Relaxed structures: Sc2SeTe2

Biaxial strain was applied to Sc2SeTe2 in the (0001) plane. Positive strain is tensile. Indices refer to the conventional cell of the ordered crystal (P-6m2). The atoms and the rest of the lattice relaxed, so that the only stress is the imposed one.

Sc2SeTe2 (P-6m2), -2% biaxial strain in the (0001) plane, relaxed in PBE (ABINIT):
{"group": "P-6m2", "cell": {"a": 4.276, "c": 9.4}, "sites": [["Sc", "1d", "1/3", "2/3", 0.5], ["Sc", "1e", "2/3", "1/3", 0], ["Se", "1b", 0, 0, 0.5], ["Te", "2h", "1/3", "2/3", 0.1834]]}

Sc2SeTe2 (P-6m2), -1% biaxial strain in the (0001) plane, relaxed in PBE (ABINIT):
{"group": "P-6m2", "cell": {"a": 4.319, "c": 9.381}, "sites": [["Sc", "1d", "1/3", "2/3", 0.5], ["Sc", "1e", "2/3", "1/3", 0], ["Se", "1b", 0, 0, 0.5], ["Te", "2h", "1/3", "2/3", 0.1829]]}

Sc2SeTe2 (P-6m2), +1% biaxial strain in the (0001) plane, relaxed in PBE (ABINIT):
{"group": "P-6m2", "cell": {"a": 4.407, "c": 9.346}, "sites": [["Sc", "1d", "1/3", "2/3", 0.5], ["Sc", "1e", "2/3", "1/3", 0], ["Se", "1b", 0, 0, 0.5], ["Te", "2h", "1/3", "2/3", 0.1821]]}

Sc2SeTe2 (P-6m2), +2% biaxial strain in the (0001) plane, relaxed in PBE (ABINIT):
{"group": "P-6m2", "cell": {"a": 4.45, "c": 9.329}, "sites": [["Sc", "1d", "1/3", "2/3", 0.5], ["Sc", "1e", "2/3", "1/3", 0], ["Se", "1b", 0, 0, 0.5], ["Te", "2h", "1/3", "2/3", 0.1817]]}

Sc2SeTe2 (P-6m2), +2% biaxial strain in the (0001) plane, other dimensions held, relaxed in PBE (ABINIT):
{"group": "P-6m2", "cell": {"a": 4.45, "c": 9.364}, "sites": [["Sc", "1d", "1/3", "2/3", 0.5], ["Sc", "1e", "2/3", "1/3", 0], ["Se", "1b", 0, 0, 0.5], ["Te", "2h", "1/3", "2/3", 0.1816]]}
